Relaxed surfaces of ZnCo3C (Pm-3m)

Miller indices refer to the conventional cell with roughly a = 3.7 Å. A slab's termination, or an adsorbate's site, needn't be the most stable one. Unless it was free, the lattice is the bulk crystal's, which may come from another functional.

A (100) slab (8 C, 24 Co and 8 Zn atoms), relaxed in RPBE with the first 20 atoms held:
40
Lattice="5.3329 0 0 0 10.6282 0 0 0 19.6734" pbc="T T F"
Co 2.666 0.046 5.833
Co 0 2.578 5.832
Zn 2.666 2.678 5.751
Zn 0 5.271 5.758
Co 2.666 5.361 5.833
Co 0 7.892 5.832
Zn 2.666 7.992 5.751
Zn 0 10.585 5.758
Co 1.333 1.324 7.642
Co 4 1.324 7.642
C 0 2.648 7.646
Co 1.333 3.971 7.649
Co 4 3.971 7.649
C 2.666 5.305 7.646
Co 1.333 6.638 7.642
Co 4 6.638 7.642
C 0 7.962 7.646
Co 1.333 9.285 7.649
Co 4 9.285 7.649
C 2.666 10.619 7.646
Zn 0 0 9.503
Co 0 2.672 9.546
Zn 2.666 2.652 9.503
Zn 0 5.314 9.503
Co 0 7.986 9.546
Zn 2.666 7.966 9.503
Co 2.666 0 9.557
Co 2.666 5.314 9.557
Co 1.339 1.317 11.302
Co 3.993 1.317 11.302
Co 1.339 3.98 11.305
Co 3.994 3.98 11.305
Co 1.339 6.631 11.302
Co 3.993 6.631 11.302
Co 1.339 9.294 11.305
Co 3.994 9.294 11.305
C 0 2.642 11.517
C 2.666 5.305 11.538
C 0 7.956 11.517
C 2.666 10.619 11.538

A (100) slab (8 C, 24 Co and 8 Zn atoms), relaxed in RPBE with the first 20 atoms held:
40
Lattice="5.3329 0 0 0 10.6282 0 0 0 19.6734" pbc="T T F"
C 2.666 5.303 5.646
C 2.666 10.617 5.646
C 0 2.641 5.665
C 0 7.955 5.665
Co 1.34 1.316 5.876
Co 3.993 1.316 5.876
Co 1.337 3.979 5.876
Co 3.995 3.979 5.876
Co 1.34 6.63 5.876
Co 3.993 6.63 5.876
Co 1.337 9.293 5.876
Co 3.995 9.293 5.876
Zn 0 0.004 7.649
Co 0 2.662 7.649
Zn 2.666 2.653 7.642
Zn 0 5.318 7.649
Co 2.666 5.309 7.642
Co 0 7.976 7.649
Zn 2.666 7.967 7.642
Co 2.666 10.624 7.642
Co 1.334 1.321 9.528
Co 3.999 1.321 9.528
C 0 2.65 9.546
Co 1.328 3.97 9.544
Co 4.005 3.97 9.544
C 2.666 5.295 9.536
Co 1.334 6.635 9.528
Co 3.999 6.635 9.528
C 0 7.964 9.546
Co 1.328 9.284 9.544
Co 4.005 9.284 9.544
C 2.666 10.609 9.536
Co 2.666 0.061 11.35
Co 0 2.555 11.356
Zn 2.666 2.68 11.431
Zn 0 5.264 11.427
Co 2.666 5.375 11.35
Co 0 7.87 11.356
Zn 2.666 7.994 11.431
Zn 0 10.578 11.427

A (100) slab with N added as an adsorbate (8 C, 24 Co, 1 N and 8 Zn atoms, net moment 0.8 μB), relaxed in RPBE with the first 20 atoms held:
41
Lattice="5.3329 0 0 0 10.6282 0 0 0 19.6734" pbc="T T F"
C 2.666 5.303 5.646
C 2.666 10.617 5.646
C 0 2.641 5.665
C 0 7.955 5.665
Co 1.34 1.316 5.876
Co 3.993 1.316 5.876
Co 1.337 3.979 5.876
Co 3.995 3.979 5.876
Co 1.34 6.63 5.876
Co 3.993 6.63 5.876
Co 1.337 9.293 5.876
Co 3.995 9.293 5.876
Zn 0 0.004 7.649
Co 0 2.662 7.649
Zn 2.666 2.653 7.642
Zn 0 5.318 7.649
Co 2.666 5.309 7.642
Co 0 7.976 7.649
Zn 2.666 7.967 7.642
Co 2.666 10.624 7.642
Co 1.336 1.329 9.417
C 0.006 2.649 9.54
Co 1.356 3.967 9.544
C 2.673 5.301 9.541
Co 1.333 6.637 9.52
Co 3.999 6.635 9.512
C 5.321 7.962 9.541
Co 1.303 9.283 9.55
C 2.652 10.614 9.535
Co 4 1.318 9.586
Co 4.043 3.985 9.578
Co 3.963 9.278 9.574
Co 2.444 0.125 11.375
Co 0.217 2.472 11.376
Zn 0.012 5.242 11.431
Co 2.674 5.427 11.352
Co 5.323 7.823 11.352
Zn 2.652 8.015 11.434
Zn 2.855 2.793 11.46
Zn 5.132 10.459 11.461
N 1.335 1.3 12.077
